Relaxed structures: F-43m AlAs(110) on Cm AlGa3N4(010) [wurtzite (11-20)]

5 cells of AlAs(110) on 2 of AlGa3N4(010), with [001] along [001]; the film is strained by +2.6% and −3.4% in the plane and +0.9% along its normal. The learned potential PET-MAD placed the film on the substrate, for up to three pairs of terminations. DFT then relaxed up to 6 Å on each side of the interface, with the rest of the substrate held and the rest of the film rigid, and the same atoms of each slab alone.

The interface (69 Al, 45 As, 72 Ga and 96 N atoms), relaxed in r2SCAN+rVV10:
282
Lattice="5.4754 0 0 0.0019 20.5485 0 0 0 50.4" pbc="T T F"
N 0.877 0.645 7.408
N 0.878 10.92 7.408
N 2.756 3.216 7.516
N 0.904 5.853 7.45
N 2.712 8.364 7.464
N 2.757 13.491 7.516
N 0.905 16.127 7.45
N 2.713 18.639 7.464
Ga 1.083 2.449 7.673
Ga 2.538 5.029 7.658
Al 1.093 7.612 7.691
Ga 2.558 10.172 7.66
Ga 1.083 12.723 7.673
Ga 2.539 15.303 7.658
Al 1.094 17.886 7.691
Ga 2.558 20.446 7.66
Ga 5.45 0.002 8.977
N 3.646 0.691 9.017
Al 3.665 2.589 9.009
N 5.436 3.203 9.027
Ga 5.462 5.155 8.977
N 3.65 5.781 9.019
Ga 3.67 7.72 8.988
N 0.036 8.324 9.042
Ga 5.451 10.276 8.977
N 3.647 10.965 9.017
Al 3.666 12.863 9.009
N 5.436 13.478 9.027
Ga 5.463 15.429 8.977
N 3.65 16.055 9.019
Ga 3.671 17.995 8.988
N 0.037 18.598 9.042
Ga 2.737 0.014 10.634
N 0.9 0.633 10.597
Ga 0.919 2.582 10.634
N 2.783 3.173 10.616
Ga 2.731 5.136 10.628
N 0.909 5.814 10.602
Al 0.922 7.716 10.634
N 2.714 8.336 10.61
Ga 2.739 10.288 10.634
N 0.901 10.908 10.597
Ga 0.92 12.856 10.634
N 2.785 13.447 10.616
Ga 2.732 15.41 10.628
N 0.91 16.088 10.602
Al 0.923 17.991 10.634
N 2.715 18.61 10.61
Ga 0 -0.001 12.191
N 3.658 0.689 12.191
Al 3.653 2.587 12.191
N 5.441 3.205 12.191
Ga 0.01 5.158 12.191
N 3.652 5.774 12.191
Ga 3.652 7.718 12.191
N 0.042 8.312 12.191
Ga 0.001 10.273 12.191
N 3.659 10.964 12.191
Al 3.654 12.861 12.191
N 5.442 13.48 12.191
Ga 0.011 15.432 12.191
N 3.653 16.049 12.191
Ga 3.653 17.992 12.191
N 0.042 18.586 12.191
Ga 2.747 0.021 13.772
N 0.914 0.637 13.772
Ga 0.914 2.581 13.772
N 2.779 3.175 13.772
Ga 2.738 5.136 13.771
N 0.921 5.827 13.772
Al 0.916 7.724 13.771
N 2.704 8.342 13.772
Ga 2.748 10.295 13.772
N 0.915 10.912 13.772
Ga 0.915 12.855 13.772
N 2.78 13.449 13.772
Ga 2.739 15.41 13.771
N 0.922 16.101 13.772
Al 0.917 17.998 13.771
N 2.704 18.617 13.772
Ga 0 -0.001 15.352
N 3.658 0.689 15.352
Al 3.653 2.587 15.352
N 5.441 3.205 15.352
Ga 0.01 5.158 15.352
N 3.652 5.774 15.352
Ga 3.652 7.718 15.352
N 0.042 8.312 15.352
Ga 0.001 10.273 15.352
N 3.659 10.964 15.352
Al 3.654 12.861 15.352
N 5.442 13.48 15.352
Ga 0.011 15.432 15.352
N 3.653 16.049 15.352
Ga 3.653 17.992 15.352
N 0.042 18.586 15.352
Ga 2.747 0.021 16.933
N 0.914 0.637 16.933
Ga 0.914 2.581 16.933
N 2.779 3.175 16.933
Ga 2.738 5.136 16.933
N 0.921 5.827 16.933
Al 0.916 7.724 16.933
N 2.704 8.342 16.933
Ga 2.748 10.295 16.933
N 0.915 10.912 16.933
Ga 0.915 12.855 16.933
N 2.78 13.449 16.933
Ga 2.739 15.41 16.933
N 0.922 16.101 16.933
Al 0.917 17.998 16.933
N 2.704 18.617 16.933
Ga 0 -0.001 18.514
N 3.658 0.689 18.514
Al 3.653 2.587 18.514
N 5.441 3.205 18.514
Ga 0.01 5.158 18.514
N 3.652 5.774 18.514
Ga 3.652 7.718 18.514
N 0.042 8.312 18.514
Ga 0.001 10.273 18.514
N 3.659 10.964 18.514
Al 3.654 12.861 18.514
N 5.442 13.48 18.514
Ga 0.011 15.432 18.514
N 3.653 16.049 18.514
Ga 3.653 17.992 18.514
N 0.042 18.586 18.514
N 2.747 13.466 20.039
Ga 2.757 0.03 20.095
N 0.923 0.64 20.092
Ga 0.924 2.587 20.094
N 2.788 3.177 20.102
Ga 2.738 5.147 20.108
N 0.915 5.806 20.102
Al 0.909 7.715 20.071
N 2.692 8.332 20.073
Ga 2.726 10.281 20.11
N 0.892 10.904 20.106
Ga 0.906 12.84 20.06
Ga 2.745 15.417 20.106
N 0.93 16.111 20.108
Al 0.937 18.002 20.098
N 2.729 18.626 20.107
N 5.467 8.292 21.581
Al 3.62 12.865 21.576
N 5.396 13.492 21.561
Ga 0.033 0.013 21.69
N 3.688 0.69 21.673
Al 3.684 2.59 21.662
N 5.471 3.205 21.703
Ga 5.468 5.167 21.689
N 3.628 5.763 21.717
Ga 3.617 7.731 21.688
Ga 5.42 10.238 21.683
N 3.598 10.963 21.733
Ga 0.034 15.421 21.699
N 3.678 16.071 21.701
Ga 3.71 17.998 21.657
N 0.093 18.6 21.707
Ga 0.835 12.829 23.15
N 2.639 13.523 23.072
Al 0.821 7.733 23.208
N 2.598 8.32 23.201
Ga 2.791 0.048 23.258
N 0.947 0.651 23.256
Ga 0.971 2.581 23.264
N 2.837 3.159 23.274
Ga 2.715 5.145 23.308
N 0.887 5.796 23.284
Ga 2.618 10.251 23.329
N 0.815 10.914 23.272
Ga 2.766 15.449 23.295
N 0.956 16.127 23.308
Al 1.003 18 23.267
N 2.795 18.643 23.275
Al 3.672 12.839 24.383
N 5.254 8.379 24.516
N 5.253 13.504 24.505
Al 3.774 2.517 24.765
Ga 5.283 10.216 24.821
Ga 3.83 18.02 24.758
N 3.71 0.653 24.894
Ga 5.449 5.265 24.902
Ga 3.544 7.761 24.894
Ga 0.076 15.282 24.876
N 3.744 16.12 24.935
N 0.179 18.624 24.892
Ga 0.171 0.1 25.016
N 0.083 3.202 24.964
N 3.57 5.598 24.974
N 3.463 11.129 24.963
Al 2.403 0.368 26.267
As 1.437 2.854 26.414
As 1.432 18.302 26.4
Al 2.741 5.004 26.546
Al 2.773 16.123 26.539
Al 2.691 11.742 26.606
As 1.506 14.184 26.688
Al 2.224 8.347 26.794
As 0.869 6.374 26.877
As 0.899 10.329 26.953
As 3.961 0.201 28.333
Al 5.392 2.285 28.494
As 4.099 16.573 28.546
Al 5.411 18.655 28.483
As 3.868 4.197 28.6
As 3.912 12.438 28.637
Al 5.42 14.413 28.569
As 3.757 8.299 28.767
Al 5.116 6.271 28.877
Al 5.1 10.332 28.928
Al 2.666 0.136 30.532
As 1.19 2.127 30.595
Al 2.621 16.572 30.571
As 1.251 18.652 30.573
Al 2.525 4.179 30.651
As 1.195 6.24 30.724
As 1.209 10.411 30.741
Al 2.534 12.484 30.653
As 1.208 14.54 30.658
Al 2.467 8.324 30.753
As 3.931 0.12 32.671
Al 5.287 2.175 32.671
As 3.932 4.23 32.671
Al 5.287 6.285 32.671
As 3.932 8.34 32.671
Al 5.288 10.394 32.671
As 3.933 12.449 32.671
Al 5.288 14.504 32.671
As 3.933 16.559 32.671
Al 5.288 18.613 32.671
Al 2.549 0.12 34.693
As 1.194 2.175 34.693
Al 2.549 4.23 34.693
As 1.194 6.285 34.693
Al 2.55 8.339 34.693
As 1.195 10.395 34.693
Al 2.55 12.449 34.693
As 1.195 14.504 34.693
Al 2.55 16.559 34.693
As 1.196 18.614 34.693
As 3.931 0.12 36.715
Al 5.287 2.175 36.715
As 3.932 4.23 36.715
Al 5.287 6.285 36.715
As 3.932 8.34 36.715
Al 5.288 10.394 36.715
As 3.933 12.449 36.715
Al 5.288 14.504 36.715
As 3.933 16.559 36.715
Al 5.288 18.613 36.715
Al 2.532 0.122 38.711
Al 2.532 4.232 38.711
Al 2.533 8.342 38.711
Al 2.533 12.451 38.711
Al 2.533 16.561 38.711
As 1.165 2.177 38.756
As 1.166 6.287 38.756
As 1.166 10.396 38.756
As 1.167 14.506 38.756
As 1.167 18.616 38.756
As 3.936 0.118 40.73
As 3.936 4.228 40.73
As 3.936 8.338 40.73
As 3.937 12.447 40.73
As 3.937 16.557 40.73
Al 5.298 2.173 40.848
Al 5.299 6.282 40.848
Al 5.299 10.392 40.848
Al 5.299 14.502 40.848
Al 5.3 18.612 40.848
Al 2.12 0.123 42.328
Al 2.121 4.233 42.328
Al 2.121 8.343 42.328
Al 2.122 12.453 42.328
Al 2.122 16.562 42.328
As 1.004 2.175 42.997
As 1.004 6.285 42.997
As 1.005 10.394 42.997
As 1.005 14.504 42.997
As 1.005 18.614 42.997

The strained slab of F-43m AlAs(110) alone (45 Al and 45 As atoms), relaxed in r2SCAN+rVV10:
90
Lattice="5.4754 0 0 0.0019 20.5485 0 0 0 30.24" pbc="T T F"
As 1.014 2.11 6.818
As 1.013 6.219 6.818
As 1.012 10.329 6.817
As 1.014 14.439 6.818
As 1.014 18.549 6.817
Al 2.131 0.058 7.485
Al 2.132 4.168 7.485
Al 2.131 8.278 7.485
Al 2.131 12.387 7.485
Al 2.132 16.497 7.485
Al 5.311 2.107 8.967
Al 5.311 6.217 8.967
Al 5.311 10.327 8.967
Al 5.311 14.437 8.967
Al 5.312 18.545 8.967
As 3.948 0.052 9.082
As 3.947 4.162 9.082
As 3.947 8.272 9.082
As 3.947 12.382 9.082
As 3.947 16.491 9.082
Al 2.546 0.057 11.1
As 1.181 2.112 11.058
Al 2.546 4.166 11.1
As 1.181 6.221 11.058
Al 2.546 8.276 11.101
As 1.181 10.331 11.058
Al 2.547 12.386 11.1
As 1.182 14.44 11.057
Al 2.547 16.495 11.101
As 1.182 18.55 11.058
As 3.944 0.055 13.096
Al 5.3 2.109 13.097
As 3.945 4.165 13.096
Al 5.3 6.219 13.097
As 3.945 8.274 13.096
Al 5.3 10.329 13.097
As 3.946 12.384 13.096
Al 5.301 14.438 13.097
As 3.946 16.494 13.096
Al 5.301 18.548 13.097
Al 2.562 0.054 15.119
As 1.207 2.11 15.118
Al 2.562 4.164 15.119
As 1.207 6.219 15.118
Al 2.563 8.274 15.119
As 1.208 10.329 15.118
Al 2.563 12.383 15.119
As 1.208 14.439 15.118
Al 2.563 16.493 15.119
As 1.208 18.548 15.118
As 3.944 0.055 17.141
Al 5.3 2.109 17.141
As 3.945 4.165 17.141
Al 5.3 6.219 17.141
As 3.945 8.274 17.141
Al 5.3 10.329 17.141
As 3.946 12.384 17.141
Al 5.301 14.438 17.141
As 3.946 16.494 17.141
Al 5.301 18.548 17.141
Al 2.545 0.057 19.137
Al 2.545 4.166 19.137
Al 2.546 8.276 19.137
Al 2.546 12.386 19.137
Al 2.546 16.495 19.137
As 1.178 2.111 19.182
As 1.179 6.221 19.182
As 1.179 10.331 19.182
As 1.18 14.441 19.182
As 1.18 18.55 19.182
As 3.948 0.053 21.156
As 3.949 4.162 21.156
As 3.949 8.272 21.156
As 3.95 12.382 21.156
As 3.95 16.491 21.156
Al 5.311 2.107 21.273
Al 5.311 6.217 21.273
Al 5.312 10.327 21.273
Al 5.312 14.436 21.273
Al 5.313 18.546 21.273
Al 2.133 0.058 22.754
Al 2.134 4.168 22.754
Al 2.134 8.277 22.754
Al 2.135 12.387 22.754
Al 2.135 16.497 22.754
As 1.017 2.109 23.423
As 1.017 6.219 23.423
As 1.018 10.329 23.423
As 1.018 14.438 23.423
As 1.018 18.548 23.423
